Relaxed structures from a DFT study of interstitial W inside the layer in free-standing monolayer 2H-WSe2

They can include metastable forms and reference structures, such as a clean host or a free molecule. Learned potentials proposed many of the starting structures, and made any amorphous part.

A slab (Se162W82), relaxed in r2SCAN+rVV10:
244
Lattice="29.6926 0 0 -14.8463 25.7145 0 0 0 19" pbc="T T F"
Se -1.663 5.033 7.747
Se 1.663 5.033 7.747
Se -9.698 24.638 7.736
Se 9.698 24.638 7.736
Se 6.588 1.891 7.843
Se 9.903 1.902 7.834
Se 13.199 1.906 7.835
Se 16.494 1.906 7.835
Se 19.79 1.902 7.834
Se 23.105 1.891 7.843
Se 0 2.211 7.802
Se 4.94 4.768 7.844
Se 8.245 4.759 7.841
Se 11.547 4.761 7.835
Se 14.846 4.761 7.834
Se 18.145 4.761 7.835
Se 21.448 4.759 7.841
Se 24.753 4.768 7.844
Se 6.609 7.633 7.834
Se 9.902 7.617 7.834
Se 13.198 7.615 7.834
Se 16.495 7.614 7.834
Se 19.791 7.617 7.834
Se 23.083 7.633 7.834
Se -3.334 7.725 7.834
Se 3.334 7.725 7.834
Se 0 7.787 7.829
Se -4.967 10.525 7.829
Se 4.967 10.525 7.829
Se 8.257 10.48 7.834
Se 11.551 10.469 7.834
Se 14.846 10.467 7.834
Se 18.142 10.469 7.834
Se 21.436 10.48 7.834
Se -1.661 10.559 7.828
Se 1.661 10.559 7.828
Se -6.605 13.345 7.831
Se 6.605 13.345 7.831
Se 9.9 13.325 7.833
Se 13.198 13.32 7.834
Se 16.495 13.32 7.834
Se 19.792 13.325 7.833
Se -3.304 13.368 7.83
Se 0 13.377 7.829
Se 3.304 13.368 7.83
Se -8.24 16.175 7.832
Se -4.94 16.189 7.829
Se -1.647 16.205 7.83
Se 1.647 16.205 7.83
Se 4.94 16.189 7.829
Se 8.24 16.175 7.832
Se 11.542 16.169 7.834
Se 14.846 16.171 7.834
Se 18.15 16.169 7.834
Se -9.872 19.008 7.829
Se -6.565 19.014 7.829
Se -3.284 19.04 7.83
Se 0 19.048 7.83
Se 3.283 19.04 7.83
Se 6.565 19.014 7.829
Se 9.872 19.008 7.829
Se 13.183 19.016 7.839
Se 16.509 19.016 7.839
Se -8.175 21.829 7.828
Se 8.175 21.829 7.828
Se 14.846 21.847 7.827
Se -11.489 21.851 7.839
Se -4.912 21.882 7.83
Se -1.638 21.898 7.831
Se 1.638 21.898 7.831
Se 4.911 21.882 7.83
Se 11.489 21.851 7.839
Se -13.099 24.668 7.846
Se -6.527 24.736 7.838
Se 6.527 24.736 7.838
Se 13.098 24.667 7.847
Se -3.271 24.753 7.83
Se 0 24.759 7.831
Se 3.271 24.753 7.83
Se 3.215 1.842 7.913
Se 26.478 1.842 7.914
W 13.207 -0.002 9.5
W 16.485 -0.002 9.5
W 1.322 0.774 9.5
W 28.371 0.773 9.5
W 8.246 2.845 9.5
W 21.447 2.845 9.5
W 4.938 2.85 9.5
W 11.548 2.857 9.5
W 14.846 2.859 9.5
W 18.145 2.857 9.5
W 24.754 2.85 9.5
W -1.639 3.312 9.5
W 1.64 3.313 9.5
W 6.593 5.726 9.5
W 9.899 5.714 9.5
W 13.197 5.712 9.5
W 16.496 5.712 9.5
W 19.793 5.714 9.5
W 23.099 5.726 9.5
W -3.313 5.825 9.5
W 3.313 5.825 9.5
W 0 5.905 9.5
W -4.982 8.633 9.5
W 4.982 8.633 9.5
W 8.257 8.575 9.5
W 11.55 8.567 9.5
W 14.846 8.565 9.5
W 18.143 8.567 9.5
W 21.436 8.575 9.5
W -1.67 8.678 9.5
W 1.67 8.678 9.5
W -6.613 11.45 9.5
W 6.613 11.45 9.5
W 9.904 11.424 9.5
W 13.199 11.418 9.5
W 16.494 11.418 9.5
W 19.788 11.424 9.5
W -3.315 11.478 9.5
W 0 11.489 9.5
W 3.315 11.478 9.5
W -4.953 14.297 9.5
W -1.652 14.312 9.5
W 1.652 14.312 9.5
W 4.953 14.297 9.5
W 8.251 14.28 9.5
W 11.547 14.269 9.5
W 14.846 14.27 9.5
W 18.146 14.269 9.5
W 21.441 14.28 9.5
W -6.584 17.123 9.5
W -3.293 17.143 9.5
W 3.293 17.143 9.5
W 6.584 17.123 9.5
W 9.886 17.116 9.5
W 13.192 17.114 9.5
W 16.501 17.114 9.5
W 19.807 17.116 9.5
W 0 17.151 9.5
W -8.209 19.942 9.5
W 8.209 19.941 9.5
W -11.508 19.955 9.5
W -4.924 19.981 9.5
W -1.642 19.996 9.5
W 1.641 19.996 9.5
W 4.924 19.981 9.5
W 11.508 19.954 9.5
W 14.846 19.962 9.5
W 13.182 22.732 9.5
W 16.51 22.733 9.5
W -9.787 22.8 9.5
W -6.549 22.817 9.5
W -3.277 22.848 9.5
W 3.277 22.848 9.5
W 6.549 22.817 9.5
W 9.787 22.8 9.5
W 0 22.855 9.5
W -11.218 25.412 9.5
W 11.218 25.412 9.5
W -8.186 25.67 9.5
W -4.904 25.709 9.5
W 4.904 25.709 9.5
W 8.186 25.67 9.5
Se 3.215 1.842 11.087
Se 26.478 1.842 11.087
Se 6.588 1.891 11.157
Se 9.903 1.902 11.166
Se 13.199 1.906 11.165
Se 16.494 1.906 11.165
Se 19.79 1.902 11.166
Se 23.105 1.891 11.157
Se 0 2.211 11.199
Se 4.94 4.768 11.155
Se 8.244 4.759 11.158
Se 11.547 4.761 11.165
Se 14.846 4.761 11.166
Se 18.145 4.761 11.165
Se 21.448 4.759 11.158
Se 24.753 4.768 11.156
Se 6.609 7.633 11.166
Se 9.902 7.617 11.166
Se 13.198 7.615 11.166
Se 16.495 7.614 11.166
Se 19.791 7.617 11.166
Se 23.083 7.633 11.166
Se -3.334 7.725 11.166
Se 3.334 7.725 11.166
Se 0 7.787 11.171
Se -4.967 10.525 11.171
Se 4.967 10.525 11.171
Se 8.257 10.48 11.166
Se 11.551 10.469 11.166
Se 14.846 10.467 11.166
Se 18.142 10.469 11.166
Se 21.436 10.48 11.166
Se -1.661 10.559 11.172
Se 1.661 10.559 11.172
Se -6.605 13.345 11.169
Se 6.605 13.345 11.169
Se 9.9 13.325 11.167
Se 13.198 13.32 11.166
Se 16.495 13.32 11.166
Se 19.792 13.325 11.167
Se -3.304 13.368 11.17
Se 0 13.377 11.171
Se 3.304 13.368 11.17
Se -8.24 16.175 11.168
Se -4.94 16.189 11.171
Se -1.647 16.205 11.17
Se 1.647 16.205 11.17
Se 4.94 16.189 11.171
Se 8.24 16.175 11.168
Se 11.542 16.169 11.166
Se 14.846 16.171 11.166
Se 18.15 16.169 11.166
Se -9.872 19.008 11.171
Se -6.565 19.014 11.171
Se -3.284 19.04 11.17
Se 0 19.048 11.17
Se 3.283 19.04 11.17
Se 6.565 19.014 11.171
Se 9.872 19.008 11.171
Se 13.183 19.015 11.161
Se 16.509 19.016 11.161
Se -8.175 21.829 11.172
Se 8.175 21.829 11.172
Se 14.846 21.847 11.173
Se -11.489 21.851 11.161
Se -4.912 21.882 11.17
Se -1.638 21.898 11.169
Se 1.638 21.898 11.169
Se 4.911 21.882 11.17
Se 11.489 21.851 11.161
Se -13.099 24.668 11.154
Se -6.528 24.736 11.162
Se 6.527 24.736 11.162
Se 13.098 24.667 11.154
Se -3.271 24.753 11.17
Se 0 24.759 11.169
Se 3.271 24.753 11.17
Se -1.663 5.033 11.253
Se 1.663 5.033 11.253
Se -9.698 24.638 11.264
Se 9.698 24.638 11.264

A slab (Se72W37, charge -1, net moment 1 μB), relaxed in rev-vdW-DF2:
109
Lattice="19.8263 0 0 -9.9132 17.1701 0 0 0 19" pbc="T T F"
Se -1.67 5.023 7.715
Se 1.67 5.024 7.715
Se -4.771 16.103 7.707
Se 4.772 16.104 7.708
Se 6.59 1.894 7.823
Se 9.913 1.908 7.817
Se 13.236 1.895 7.823
Se 0 2.205 7.789
Se 4.934 4.763 7.83
Se 8.253 4.758 7.825
Se 11.573 4.758 7.825
Se 14.892 4.763 7.829
Se 6.612 7.62 7.816
Se 9.913 7.614 7.818
Se 13.214 7.62 7.816
Se -3.328 7.713 7.809
Se 3.328 7.714 7.809
Se 0 7.753 7.819
Se -4.956 10.496 7.809
Se -1.645 10.525 7.8
Se 1.645 10.525 7.8
Se 4.957 10.496 7.809
Se 8.255 10.468 7.821
Se 11.572 10.468 7.821
Se -6.557 13.317 7.811
Se -3.256 13.308 7.808
Se 0 13.35 7.804
Se 3.257 13.308 7.808
Se 6.558 13.317 7.812
Se 9.913 13.304 7.816
Se -8.17 16.114 7.836
Se 8.171 16.115 7.835
Se -1.614 16.199 7.815
Se 1.615 16.199 7.815
Se 3.213 1.834 7.903
Se 16.613 1.834 7.903
W 1.317 0.771 9.5
W 18.51 0.771 9.5
W 4.938 2.843 9.5
W 8.255 2.846 9.5
W 11.572 2.846 9.5
W 14.889 2.843 9.5
W -1.649 3.317 9.5
W 1.649 3.317 9.5
W 6.597 5.718 9.5
W 9.913 5.71 9.5
W 13.229 5.718 9.5
W -3.298 5.83 9.5
W 3.297 5.831 9.5
W 0 5.862 9.5
W 4.975 8.61 9.5
W 8.26 8.562 9.5
W 11.566 8.562 9.5
W 14.851 8.61 9.5
W -1.67 8.66 9.5
W 1.67 8.66 9.5
W -6.586 11.429 9.5
W -3.289 11.427 9.5
W 3.289 11.428 9.5
W 6.586 11.429 9.5
W 9.913 11.413 9.5
W 0 11.461 9.5
W 8.234 14.186 9.5
W 11.593 14.185 9.5
W -4.866 14.27 9.5
W -1.63 14.286 9.5
W 1.63 14.286 9.5
W 4.866 14.27 9.5
W -6.28 16.869 9.5
W 6.281 16.869 9.5
W -3.264 17.125 9.5
W 3.264 17.126 9.5
W 0 17.168 9.5
Se 3.213 1.834 11.097
Se 16.613 1.834 11.097
Se 6.59 1.894 11.177
Se 9.913 1.908 11.183
Se 13.236 1.895 11.177
Se 0 2.205 11.211
Se 4.934 4.763 11.171
Se 8.253 4.758 11.176
Se 11.573 4.758 11.176
Se 14.892 4.763 11.171
Se 6.612 7.62 11.184
Se 9.913 7.614 11.183
Se 13.214 7.62 11.184
Se -3.328 7.713 11.191
Se 3.328 7.714 11.192
Se 0 7.754 11.181
Se -4.956 10.496 11.191
Se -1.645 10.525 11.2
Se 1.645 10.525 11.201
Se 4.957 10.496 11.191
Se 8.255 10.468 11.179
Se 11.572 10.468 11.179
Se -6.557 13.317 11.189
Se -3.256 13.308 11.192
Se 0 13.35 11.196
Se 3.257 13.308 11.193
Se 6.558 13.317 11.189
Se 9.913 13.304 11.184
Se -8.17 16.114 11.164
Se 8.171 16.115 11.165
Se -1.614 16.199 11.185
Se 1.614 16.199 11.185
Se -1.671 5.023 11.285
Se 1.67 5.024 11.285
Se -4.771 16.103 11.293
Se 4.772 16.104 11.293

A slab (Se162W82, charge -1, net moment 1 μB), relaxed in r2SCAN+rVV10:
244
Lattice="29.6926 0 0 -14.8463 25.7145 0 0 0 19" pbc="T T F"
Se -1.665 5.041 7.742
Se 1.665 5.041 7.743
Se -9.692 24.631 7.736
Se 9.693 24.631 7.736
Se 6.582 1.884 7.843
Se 9.899 1.9 7.835
Se 13.198 1.904 7.836
Se 16.495 1.904 7.836
Se 19.793 1.901 7.835
Se 23.11 1.884 7.843
Se 0 2.21 7.809
Se 8.235 4.756 7.843
Se 11.543 4.759 7.836
Se 14.846 4.759 7.835
Se 18.149 4.759 7.835
Se 21.457 4.756 7.843
Se 6.603 7.632 7.834
Se 9.897 7.614 7.835
Se 13.196 7.612 7.835
Se 16.496 7.612 7.835
Se 19.795 7.614 7.835
Se 23.089 7.632 7.834
Se -3.328 7.739 7.829
Se 3.328 7.739 7.829
Se 0 7.79 7.838
Se -4.965 10.529 7.831
Se 4.965 10.529 7.831
Se 8.254 10.479 7.835
Se 11.549 10.467 7.834
Se 14.846 10.465 7.834
Se 18.143 10.467 7.834
Se 21.439 10.479 7.835
Se -1.659 10.57 7.825
Se 1.659 10.57 7.825
Se -6.603 13.346 7.831
Se 6.603 13.346 7.831
Se 9.899 13.323 7.833
Se 13.197 13.318 7.835
Se 16.495 13.318 7.835
Se 19.794 13.323 7.833
Se -3.303 13.373 7.829
Se 0 13.384 7.829
Se 3.303 13.373 7.829
Se -8.237 16.174 7.832
Se -4.938 16.191 7.829
Se -1.646 16.208 7.829
Se 1.646 16.209 7.829
Se 4.938 16.191 7.829
Se 8.237 16.174 7.832
Se 11.541 16.168 7.834
Se 14.846 16.17 7.835
Se 18.151 16.168 7.834
Se -9.867 19.004 7.829
Se -6.562 19.013 7.828
Se -3.281 19.041 7.83
Se 0 19.049 7.83
Se 3.282 19.041 7.83
Se 6.562 19.013 7.828
Se 9.868 19.004 7.829
Se 13.182 19.015 7.84
Se 16.511 19.015 7.841
Se -11.478 21.841 7.832
Se -8.17 21.826 7.83
Se 8.17 21.826 7.83
Se 11.478 21.841 7.832
Se 14.846 21.849 7.835
Se -4.907 21.88 7.828
Se -1.637 21.897 7.831
Se 1.637 21.897 7.831
Se 4.908 21.88 7.828
Se -6.523 24.731 7.837
Se 6.524 24.732 7.837
Se -3.27 24.752 7.83
Se 0 24.759 7.831
Se 3.27 24.752 7.83
Se 3.209 1.833 7.914
Se 26.483 1.833 7.914
Se 4.924 4.769 7.85
Se 24.768 4.769 7.85
Se -13.09 24.655 7.859
Se 13.091 24.655 7.859
W 1.322 0.777 9.5
W 28.37 0.779 9.5
W 4.93 2.841 9.5
W 8.241 2.841 9.5
W 21.451 2.841 9.5
W 24.762 2.841 9.5
W 11.546 2.855 9.5
W 14.846 2.856 9.5
W 18.146 2.855 9.5
W -1.649 3.32 9.5
W 1.648 3.319 9.5
W 6.586 5.727 9.5
W 9.894 5.71 9.5
W 13.195 5.709 9.5
W 16.497 5.709 9.5
W 19.799 5.71 9.5
W 23.106 5.727 9.5
W 3.292 5.85 9.5
W -3.292 5.85 9.5
W 0 5.895 9.5
W -4.978 8.637 9.5
W 4.978 8.637 9.5
W 8.252 8.575 9.5
W 11.548 8.564 9.5
W 14.846 8.562 9.5
W 18.145 8.564 9.5
W 21.44 8.575 9.5
W -1.674 8.696 9.5
W 1.674 8.696 9.5
W 9.902 11.423 9.5
W 13.198 11.415 9.5
W 16.495 11.415 9.5
W 19.791 11.423 9.5
W -6.612 11.453 9.5
W -3.311 11.485 9.5
W 0 11.498 9.5
W 3.311 11.485 9.5
W 6.612 11.452 9.5
W -4.952 14.3 9.5
W -1.652 14.318 9.5
W 1.652 14.318 9.5
W 4.952 14.3 9.5
W 8.249 14.279 9.5
W 11.546 14.267 9.5
W 14.846 14.267 9.5
W 18.147 14.267 9.5
W 21.444 14.279 9.5
W -9.883 17.112 9.5
W -6.581 17.122 9.5
W -3.292 17.145 9.5
W 3.292 17.145 9.5
W 6.581 17.122 9.5
W 9.883 17.112 9.5
W 13.191 17.112 9.5
W 16.502 17.111 9.5
W 0 17.154 9.5
W -8.204 19.937 9.5
W 8.204 19.937 9.5
W -11.5 19.951 9.5
W -4.921 19.98 9.5
W -1.64 19.996 9.5
W 1.641 19.996 9.5
W 4.921 19.98 9.5
W 11.501 19.951 9.5
W 14.846 19.959 9.5
W 13.158 22.718 9.5
W 16.535 22.718 9.5
W -9.785 22.794 9.5
W -6.541 22.814 9.5
W -3.274 22.846 9.5
W 3.274 22.846 9.5
W 6.541 22.814 9.5
W 9.785 22.794 9.5
W 0 22.854 9.5
W -11.209 25.415 9.5
W 11.21 25.415 9.5
W -8.182 25.655 9.5
W -4.902 25.706 9.5
W -1.638 25.711 9.5
W 1.638 25.711 9.5
W 4.903 25.706 9.5
W 8.182 25.655 9.5
Se 3.209 1.833 11.086
Se 26.483 1.833 11.086
Se 4.924 4.769 11.149
Se 24.768 4.769 11.149
Se -13.09 24.655 11.141
Se 13.091 24.655 11.14
Se 6.582 1.884 11.156
Se 9.899 1.9 11.165
Se 13.198 1.904 11.164
Se 16.495 1.904 11.164
Se 19.793 1.901 11.165
Se 23.11 1.884 11.157
Se 0 2.21 11.191
Se 8.235 4.756 11.157
Se 11.543 4.759 11.164
Se 14.846 4.759 11.165
Se 18.149 4.759 11.164
Se 21.457 4.756 11.157
Se 6.603 7.632 11.165
Se 9.897 7.614 11.165
Se 13.196 7.612 11.165
Se 16.496 7.612 11.165
Se 19.795 7.614 11.165
Se 23.089 7.632 11.166
Se -3.328 7.739 11.171
Se 3.328 7.739 11.171
Se 0 7.79 11.162
Se -4.965 10.529 11.169
Se 4.965 10.529 11.169
Se 8.254 10.479 11.165
Se 11.549 10.467 11.165
Se 14.846 10.465 11.166
Se 18.143 10.467 11.165
Se 21.439 10.479 11.165
Se -1.659 10.57 11.175
Se 1.659 10.57 11.175
Se -6.603 13.346 11.169
Se 6.603 13.346 11.169
Se 9.899 13.323 11.167
Se 13.197 13.318 11.165
Se 16.495 13.318 11.165
Se 19.794 13.323 11.167
Se -3.303 13.373 11.171
Se 0 13.384 11.171
Se 3.303 13.373 11.171
Se -8.237 16.174 11.168
Se -4.938 16.191 11.171
Se -1.646 16.208 11.171
Se 1.646 16.209 11.171
Se 4.938 16.191 11.171
Se 8.237 16.174 11.168
Se 11.541 16.168 11.165
Se 14.846 16.17 11.165
Se 18.151 16.168 11.165
Se -9.867 19.004 11.171
Se -6.562 19.013 11.171
Se -3.281 19.041 11.17
Se 0 19.049 11.17
Se 3.282 19.041 11.17
Se 6.562 19.013 11.171
Se 9.868 19.004 11.171
Se 13.182 19.015 11.159
Se 16.511 19.015 11.159
Se -11.478 21.841 11.168
Se -8.17 21.826 11.17
Se 8.17 21.826 11.17
Se 11.478 21.841 11.168
Se 14.846 21.849 11.165
Se -4.907 21.88 11.171
Se -1.637 21.897 11.169
Se 1.637 21.897 11.169
Se 4.908 21.88 11.171
Se -6.524 24.731 11.163
Se 6.524 24.732 11.163
Se -3.27 24.752 11.169
Se 0 24.759 11.169
Se 3.27 24.752 11.169
Se -1.665 5.041 11.258
Se 1.665 5.041 11.257
Se -9.692 24.631 11.264
Se 9.693 24.631 11.264

A slab (Se72W37, charge -2, net moment 2 μB), relaxed in r2SCAN+rVV10:
109
Lattice="19.7951 0 0 -9.8975 17.143 0 0 0 19" pbc="T T F"
Se -1.657 5.035 7.729
Se 1.658 5.035 7.729
Se -4.771 16.07 7.722
Se 4.772 16.07 7.722
Se 6.577 1.877 7.842
Se 9.898 1.901 7.835
Se 13.219 1.877 7.841
Se 0.001 2.214 7.809
Se 8.235 4.742 7.843
Se 11.56 4.742 7.843
Se 6.601 7.605 7.834
Se 9.898 7.594 7.837
Se 13.195 7.605 7.834
Se -3.324 7.712 7.824
Se 3.325 7.712 7.825
Se 0.001 7.76 7.836
Se 8.243 10.449 7.838
Se 11.553 10.449 7.838
Se -4.952 10.484 7.825
Se -1.644 10.517 7.817
Se 1.645 10.517 7.817
Se 4.952 10.484 7.825
Se -6.554 13.296 7.827
Se -3.253 13.291 7.827
Se 0 13.33 7.818
Se 3.254 13.291 7.827
Se 6.554 13.296 7.827
Se 9.898 13.281 7.831
Se -1.612 16.17 7.832
Se 1.613 16.17 7.832
Se 3.193 1.834 7.917
Se 16.602 1.834 7.916
Se 4.914 4.756 7.854
Se 14.882 4.756 7.854
Se -8.161 16.096 7.863
Se 8.162 16.096 7.863
W 1.319 0.794 9.5
W 18.477 0.794 9.5
W 4.932 2.83 9.5
W 8.239 2.832 9.5
W 11.557 2.832 9.5
W 14.864 2.83 9.5
W -1.635 3.339 9.5
W 1.636 3.339 9.5
W 6.583 5.707 9.5
W 9.898 5.691 9.5
W 13.213 5.707 9.5
W -3.269 5.837 9.5
W 3.27 5.837 9.5
W 0.001 5.873 9.5
W 8.248 8.547 9.5
W 11.548 8.547 9.5
W -4.969 8.603 9.5
W 4.97 8.603 9.5
W -1.672 8.659 9.5
W 1.673 8.659 9.5
W -6.579 11.412 9.5
W -3.287 11.414 9.5
W 3.288 11.414 9.5
W 6.579 11.413 9.5
W 9.898 11.394 9.5
W 0 11.451 9.5
W -4.866 14.249 9.5
W 4.867 14.249 9.5
W 8.226 14.158 9.5
W 11.569 14.157 9.5
W -1.622 14.264 9.5
W 1.622 14.264 9.5
W -6.267 16.848 9.5
W 6.268 16.848 9.5
W -3.268 17.073 9.5
W 0 17.137 9.5
W 3.269 17.073 9.5
Se 3.194 1.834 11.084
Se 16.602 1.834 11.083
Se 4.914 4.756 11.146
Se 14.882 4.756 11.146
Se -8.161 16.096 11.137
Se 8.162 16.096 11.137
Se 6.577 1.877 11.158
Se 9.898 1.901 11.165
Se 13.219 1.877 11.158
Se 0.001 2.214 11.191
Se 8.235 4.742 11.157
Se 11.56 4.742 11.156
Se 6.601 7.605 11.165
Se 9.898 7.594 11.163
Se 13.195 7.605 11.165
Se -3.324 7.712 11.175
Se 3.325 7.712 11.175
Se 0 7.761 11.164
Se 8.243 10.449 11.161
Se 11.553 10.449 11.161
Se -4.952 10.484 11.174
Se -1.644 10.517 11.183
Se 1.645 10.517 11.183
Se 4.952 10.484 11.175
Se -6.554 13.296 11.173
Se -3.253 13.291 11.173
Se 0 13.33 11.182
Se 3.254 13.291 11.173
Se 6.554 13.296 11.173
Se 9.898 13.281 11.169
Se -1.612 16.17 11.168
Se 1.613 16.17 11.168
Se -1.657 5.035 11.271
Se 1.658 5.035 11.271
Se -4.771 16.07 11.278
Se 4.772 16.07 11.278

A slab (Se72W37, charge -2, net moment 2 μB), relaxed in rev-vdW-DF2:
109
Lattice="19.8263 0 0 -9.9132 17.1701 0 0 0 19" pbc="T T F"
Se -1.661 5.038 7.705
Se 1.662 5.038 7.706
Se -4.779 16.096 7.701
Se 4.779 16.096 7.701
Se 6.587 1.884 7.823
Se 9.913 1.905 7.818
Se 13.239 1.884 7.823
Se 0 2.215 7.794
Se 4.924 4.763 7.835
Se 8.249 4.751 7.827
Se 11.577 4.751 7.826
Se 14.902 4.763 7.835
Se 6.611 7.618 7.817
Se 9.913 7.608 7.82
Se 13.215 7.618 7.817
Se -3.329 7.719 7.81
Se 3.329 7.719 7.811
Se 0 7.766 7.822
Se -4.959 10.5 7.809
Se -1.646 10.532 7.798
Se 1.646 10.532 7.798
Se 4.959 10.5 7.809
Se 8.255 10.466 7.822
Se 11.571 10.466 7.821
Se -6.56 13.317 7.809
Se -3.257 13.311 7.811
Se 0 13.349 7.799
Se 3.257 13.311 7.811
Se 6.56 13.317 7.809
Se 9.913 13.3 7.816
Se -8.177 16.117 7.847
Se 8.177 16.117 7.847
Se -1.617 16.198 7.818
Se 1.617 16.198 7.818
Se 3.201 1.837 7.906
Se 16.625 1.837 7.906
W 1.318 0.789 9.5
W 18.508 0.789 9.5
W 4.941 2.838 9.5
W 8.251 2.839 9.5
W 11.575 2.838 9.5
W 14.885 2.838 9.5
W -1.639 3.346 9.5
W 1.64 3.345 9.5
W 6.594 5.717 9.5
W 9.913 5.702 9.5
W 13.232 5.717 9.5
W -3.28 5.836 9.5
W 3.28 5.835 9.5
W 0 5.87 9.5
W 4.977 8.615 9.5
W 8.26 8.561 9.5
W 11.567 8.561 9.5
W 14.849 8.615 9.5
W -1.675 8.673 9.5
W 1.675 8.673 9.5
W -6.589 11.431 9.5
W -3.29 11.429 9.5
W 3.29 11.429 9.5
W 6.588 11.431 9.5
W 9.913 11.409 9.5
W 0 11.466 9.5
W 8.233 14.176 9.5
W 11.594 14.176 9.5
W -4.872 14.271 9.5
W -1.623 14.285 9.5
W 1.623 14.285 9.5
W 4.872 14.271 9.5
W -6.275 16.87 9.5
W 6.275 16.87 9.5
W -3.278 17.108 9.5
W 3.278 17.108 9.5
W 0 17.166 9.5
Se 3.201 1.837 11.094
Se 16.625 1.837 11.094
Se 6.587 1.884 11.177
Se 9.913 1.905 11.181
Se 13.239 1.884 11.177
Se 0 2.215 11.206
Se 4.924 4.763 11.165
Se 8.249 4.751 11.173
Se 11.578 4.751 11.173
Se 14.902 4.763 11.165
Se 6.611 7.618 11.182
Se 9.913 7.608 11.18
Se 13.215 7.618 11.182
Se -3.329 7.719 11.189
Se 3.329 7.719 11.189
Se 0 7.767 11.177
Se -4.959 10.5 11.191
Se -1.646 10.532 11.202
Se 1.646 10.533 11.202
Se 4.959 10.5 11.191
Se 8.255 10.466 11.178
Se 11.571 10.466 11.178
Se -6.56 13.317 11.191
Se -3.257 13.311 11.189
Se 0 13.349 11.201
Se 3.257 13.311 11.189
Se 6.56 13.317 11.191
Se 9.913 13.3 11.184
Se -8.177 16.117 11.153
Se 8.176 16.117 11.153
Se -1.617 16.197 11.182
Se 1.617 16.198 11.182
Se -1.662 5.038 11.294
Se 1.662 5.038 11.295
Se -4.779 16.096 11.299
Se 4.779 16.096 11.299
